Relaxed structures from a DFT study of the aqueous equilibrium [Cd(H2O)7]²⁺ + H3SiO4⁻ ⇌ [Cd(H3SiO4)(H2O)5]⁺ + 2 H2O; ligand, in any protonation state: silicate

They can include metastable forms and fragments. Learned potentials proposed many of the starting structures.

A dissolved species (1 Cd, 13 H, 9 O and 1 Si atoms, charge +1, singlet), relaxed in B3LYP-D4 in a continuum of water:
24
pbc="F F F"
Cd -0.391 0.841 -0.208
O 0.703 -0.114 1.443
Si 1.153 -1.629 1.415
O 2.18 -1.836 0.116
O 1.881 -2.218 2.772
O -0.188 -2.592 1.211
O 0.803 2.882 -0.215
O 1.164 -0.095 -1.765
O -1.792 -1.088 -0.462
O -2.049 1.859 1.136
O -1.602 1.699 -2.032
H -1.382 -1.764 0.128
H 0.709 -0.559 -2.485
H -2.025 0.989 -2.542
H 0.249 3.638 -0.47
H -2.391 2.679 0.744
H 2.545 -2.716 -0.063
H -0.078 -3.551 1.128
H 2.748 -1.86 3.016
H -1.701 2.123 2.004
H -1.024 2.153 -2.667
H -2.673 -0.921 -0.092
H 1.53 2.875 -0.859
H 1.634 -0.797 -1.255

A dissolved species (1 Cd, 15 H, 10 O and 1 Si atoms, charge +1, singlet), relaxed in B3LYP-D4 in a continuum of water:
27
pbc="F F F"
Cd -0.849 -0.246 -0.261
O 0.751 -1.403 0.651
Si 2.161 -0.868 1.119
O 3.053 -0.106 -0.069
O 3.053 -2.108 1.742
O 1.94 0.345 2.237
O 0.979 1.191 -1.444
O -0.352 1.63 1.368
O -2.231 -2.2 -0.629
O -0.386 -0.919 -2.568
O -2.362 1.22 -1.26
O -2.399 -0.241 1.63
H 0.497 1.336 1.772
H -1.953 1.711 -1.992
H -3.327 -0.111 1.378
H -1.153 -0.845 -3.157
H -2.997 -2.24 -0.034
H 1.82 0.877 -1.044
H 3.512 -0.664 -0.715
H 3.97 -1.932 2.001
H 2.71 0.857 2.527
H -2.671 1.901 -0.64
H -0.141 2.451 0.897
H 0.924 2.133 -1.226
H 0.175 -0.151 -2.776
H -2.117 0.606 2.016
H -2.606 -2.224 -1.523

A dissolved species (1 Cd, 11 H, 8 O and 1 Si atoms, charge +1, singlet), relaxed in B3LYP-D4 in a continuum of water:
21
pbc="F F F"
Cd -0.981 -0.432 -0.623
O 0.606 -1.352 0.529
Si 1.837 -0.507 1.06
O 2.677 0.088 -0.244
O 2.955 -1.32 1.953
O 1.234 0.767 1.952
O 0.634 0.508 -2.081
O -1.104 1.502 0.681
O -2.248 -0.72 -2.492
O -2.781 -1.454 0.453
H -0.292 1.44 1.24
H -3.614 -0.966 0.34
H -3.195 -0.551 -2.351
H 1.478 0.485 -1.571
H 3.422 0.691 -0.1
H 2.679 -1.685 2.807
H 1.851 1.389 2.367
H -0.998 2.312 0.158
H 0.468 1.446 -2.269
H -1.985 -0.137 -3.224
H -2.644 -1.503 1.414

A dissolved species (1 Cd, 13 H, 9 O and 1 Si atoms, charge +1, singlet), relaxed in B3LYP-D4 in a continuum of water:
24
pbc="F F F"
Cd -0.322 0.891 -0.215
O 0.731 -0.078 1.451
Si 1.158 -1.6 1.435
O 2.191 -1.83 0.145
O 1.864 -2.193 2.802
O -0.197 -2.543 1.225
O 0.885 2.921 -0.224
O 1.249 -0.055 -1.745
O -1.746 -1.023 -0.483
O -1.913 2.011 1.134
O -1.519 1.745 -2.052
H -1.36 -1.701 0.12
H 0.802 -0.506 -2.478
H -1.915 1.032 -2.581
H 0.301 3.696 -0.204
H -2.179 1.474 1.898
H 2.539 -2.717 -0.031
H -0.103 -3.505 1.162
H 2.737 -1.851 3.048
H -2.738 2.189 0.652
H -0.944 2.226 -2.67
H -2.636 -0.845 -0.138
H 1.424 3.032 -1.024
H 1.693 -0.77 -1.229

A dissolved species (1 Cd, 13 H, 9 O and 1 Si atoms, charge +1, singlet), relaxed in B3LYP-D4 in a continuum of water:
24
pbc="F F F"
Cd 0.135 -0.581 0.777
O -0.337 -0.276 -1.533
Si 0.104 1.175 -2.269
O -1.013 2.212 -1.593
O 1.612 1.455 -1.929
O -0.311 1.114 -3.864
O 2.123 0.486 0.376
O -1.097 1.406 1.044
O -1.907 -1.703 0.983
O 0.574 -0.884 3.049
O 1.087 -2.651 0.237
H -1.215 -0.638 -1.735
H -0.965 3.153 -1.818
H 0.323 0.708 -4.474
H 2.261 1.211 1.005
H 1.996 0.929 -0.55
H -1.151 1.846 0.161
H -0.639 2.038 1.62
H -1.841 -2.503 1.531
H -2.582 -1.154 1.416
H 1.315 -0.337 3.359
H -0.178 -0.629 3.608
H 0.548 -3.14 -0.406
H 1.157 -3.239 1.006

A dissolved species (1 Cd, 9 H, 7 O and 1 Si atoms, charge +1, singlet), relaxed in B3LYP-D4 in a continuum of water:
18
pbc="F F F"
Cd -0.159 0.881 -0.981
O 0.782 -1.387 1.479
Si -0.886 -1.36 1.419
O -1.318 -0.316 0.304
O -1.478 -2.852 1.05
O -1.456 -1.055 2.939
O -0.23 0.714 -3.229
O -0.335 3.134 -0.969
O 1.934 0.361 -0.207
H 1.723 -0.348 0.454
H -0.433 3.505 -0.075
H -1.162 -0.24 3.374
H 0.549 1.093 -3.671
H -1.41 -3.553 1.715
H 1.223 -1.901 2.172
H -0.284 -0.204 -3.545
H 2.498 -0.055 -0.88
H 0.44 3.582 -1.35

A dissolved species (1 Cd, 15 H, 10 O and 1 Si atoms, charge +1, singlet), relaxed in B3LYP-D4 in a continuum of water:
27
pbc="F F F"
Cd 0.013 -0.501 0.6
O 0.264 -0.312 -1.707
Si 0.275 1.042 -2.716
O 1.602 1.814 -2.059
O 0.258 0.709 -4.237
O -0.986 1.999 -2.164
O 1.787 1.165 0.585
O -1.254 1.566 0.52
O -2.326 -1.048 0.273
O 2.068 -1.484 1.43
O -0.039 -2.829 -0.012
O -0.472 -0.381 2.892
H 0.123 -1.169 -2.136
H 1.774 2.727 -2.334
H -1.817 1.943 -2.661
H 1.551 1.919 1.146
H 1.811 1.522 -0.337
H -1.243 1.843 -0.43
H -0.791 2.272 0.995
H -2.656 -1.768 0.834
H -2.827 -0.263 0.545
H 2.617 -0.695 1.571
H 1.995 -1.908 2.3
H 0.659 -3.33 0.439
H -0.865 -3.289 0.206
H -1.427 -0.418 3.062
H -0.095 -1.123 3.393

A dissolved species (1 Cd, 13 H, 9 O and 1 Si atoms, charge +1, singlet), relaxed in B3LYP-D4 in a continuum of water:
24
pbc="F F F"
Cd 0.562 0.711 -0.407
O -0.14 -1.555 -0.181
Si -1.596 -1.871 0.605
O -1.974 -3.469 0.46
O -2.7 -0.929 0.01
O -1.147 -1.57 2.188
O 2.726 -0.027 0.069
O -1.633 1.224 -0.839
O 1.078 0.262 -2.647
O 0.211 0.826 1.911
O 1.299 2.914 -0.619
H 0.631 -2.102 0.039
H -1.425 -4.116 0.928
H -1.818 -1.669 2.879
H 3.065 0.322 0.91
H 3.373 0.251 -0.6
H -1.781 1.306 -1.794
H -2.146 0.378 -0.537
H 1.149 1.069 -3.182
H 0.38 -0.263 -3.074
H -0.281 0.018 2.195
H -0.36 1.574 2.149
H 0.577 3.556 -0.523
H 1.948 3.161 0.061

A dissolved species (1 Cd, 13 H, 9 O and 1 Si atoms, charge +1, singlet), relaxed in B3LYP-D4 in a continuum of water:
24
pbc="F F F"
Cd -0.058 0.807 -0.676
O 0.054 -0.134 1.62
Si -0.743 -1.57 1.859
O 0.228 -2.651 1.069
O -0.912 -1.977 3.431
O -2.208 -1.385 1.234
O 2.158 1.374 -0.192
O -0.577 2.894 0.319
O 0.242 1.786 -2.797
O -2.127 0.119 -0.751
O 0.93 -1.293 -1.28
H -2.262 -0.38 -1.57
H 2.783 0.769 -0.623
H -0.042 3.055 1.114
H -0.401 1.46 -3.448
H 0.971 -0.041 1.923
H 0.763 -1.929 -0.549
H -0.159 -2.354 3.911
H 0.479 -1.669 -2.052
H -2.244 -0.772 0.36
H 1.111 1.581 -3.178
H -0.377 3.64 -0.271
H 2.401 2.259 -0.511
H -0.01 -3.591 1.058

A dissolved species with 12 outer waters (1 Cd, 37 H, 21 O and 1 Si atoms, charge +1, singlet), relaxed in B3LYP-D4 in a continuum of water:
60
pbc="F F F"
Cd -0.599 0.865 -0.476
O 0.517 0.04 1.252
Si 1.189 -1.403 1.248
O 2.388 -1.43 0.099
O 1.808 -1.85 2.71
O 0.058 -2.545 0.848
O 0.722 2.804 -0.714
O 1.012 -0.181 -1.948
O -1.916 -1.166 -0.471
O -2.246 1.907 0.84
O -1.655 1.583 -2.472
H -1.301 -1.822 -0.066
H 0.634 -0.878 -2.546
H -2.072 0.774 -2.858
H 0.209 3.618 -0.487
H -2.689 2.548 0.237
H 2.775 -2.311 -0.142
H 0.35 -3.486 0.772
H 2.239 -1.145 3.264
H -1.776 2.467 1.52
H -0.895 1.821 -3.051
H -2.619 -0.998 0.209
H 0.892 2.856 -1.677
H 1.647 -0.641 -1.35
O 3.318 -3.911 -0.501
H 2.58 -4.447 -0.125
H 3.306 -4.094 -1.453
O -0.859 3.544 2.457
H 0.009 3.081 2.542
H -0.747 4.174 1.716
O 2.013 -4.501 3.361
H 2.001 -3.525 3.207
H 2.943 -4.719 3.531
O 0.877 2.116 -3.432
H 1.365 2.249 -4.257
H 1.171 1.252 -3.063
O -3.636 -0.364 1.457
H -4.574 -0.283 1.226
H -3.258 0.54 1.339
O 2.816 0.188 4.165
H 3.773 0.31 4.072
H 2.41 0.947 3.678
O -2.978 3.604 -1.188
H -3.837 3.885 -1.537
H -2.614 2.941 -1.822
O 1.191 -5.031 0.84
H 1.492 -5.005 1.786
H 0.745 -5.881 0.711
O -0.868 4.916 -0.01
H -1.687 4.623 -0.474
H -0.683 5.814 -0.322
O 1.477 2.044 2.607
H 1.124 1.279 2.047
H 2.124 2.493 2.042
O -2.565 -0.91 -3.074
H -3.445 -1.205 -3.353
H -2.475 -1.141 -2.116
O -0.094 -1.91 -3.721
H -0.051 -2.845 -3.47
H -1.04 -1.656 -3.605

A dissolved species with 12 outer waters (1 Cd, 39 H, 22 O and 1 Si atoms, charge +1, singlet), relaxed in B3LYP-D4 in a continuum of water:
63
pbc="F F F"
Cd -0.394 0.01 -0.618
O 1.295 -1.089 0.314
Si 2.807 -0.562 0.489
O 3.54 -0.352 -0.968
O 3.706 -1.603 1.392
O 2.854 0.944 1.176
O 1.365 1.065 -2.256
O 0.515 2.079 0.451
O -1.694 -2.061 -0.597
O -0.778 -0.923 -2.894
O -2.106 1.27 -1.588
O -1.623 0.302 1.487
H 1.399 1.785 0.785
H -1.955 1.231 -2.546
H -2.498 -0.144 1.575
H -0.968 -1.854 -2.7
H -1.792 -2.507 0.278
H 2.237 0.878 -1.856
H 3.376 -1.07 -1.641
H 3.371 -1.772 2.303
H 2.995 1.001 2.16
H -2.141 2.237 -1.351
H 0.694 2.719 -0.273
H 1.22 2.032 -2.193
H -0.031 -0.921 -3.531
H -1.78 1.249 1.679
H -2.596 -1.75 -0.823
O 1.495 -0.546 -4.407
H 1.538 0.235 -3.803
H 1.556 -0.209 -5.313
O 2.48 -1.67 3.899
H 1.534 -1.686 3.602
H 2.564 -2.326 4.606
O 3.224 0.964 3.843
H 2.953 0.034 4.034
H 2.58 1.518 4.31
O 1.035 -3.394 -1.027
H 1.127 -2.57 -0.474
H 0.097 -3.391 -1.275
O -2.109 -3.151 1.901
H -1.321 -2.692 2.275
H -2.842 -2.51 2.005
O 0.556 3.704 -1.793
H 1.038 4.544 -1.807
H -0.381 3.925 -1.582
O -2.049 3.858 -0.873
H -2.792 4.447 -1.073
H -2.007 3.776 0.112
O 0.088 -1.611 2.638
H 0.555 -1.525 1.757
H -0.485 -0.819 2.621
O -4.013 -1.065 1.646
H -4.236 -0.923 0.696
H -4.745 -0.69 2.158
O 2.925 -2.288 -2.759
H 2.208 -2.757 -2.27
H 2.463 -1.765 -3.449
O -4.056 -0.642 -1.052
H -4.735 -0.717 -1.739
H -3.512 0.145 -1.282
O -1.59 3.111 1.703
H -0.679 2.851 1.41
H -1.483 3.643 2.505
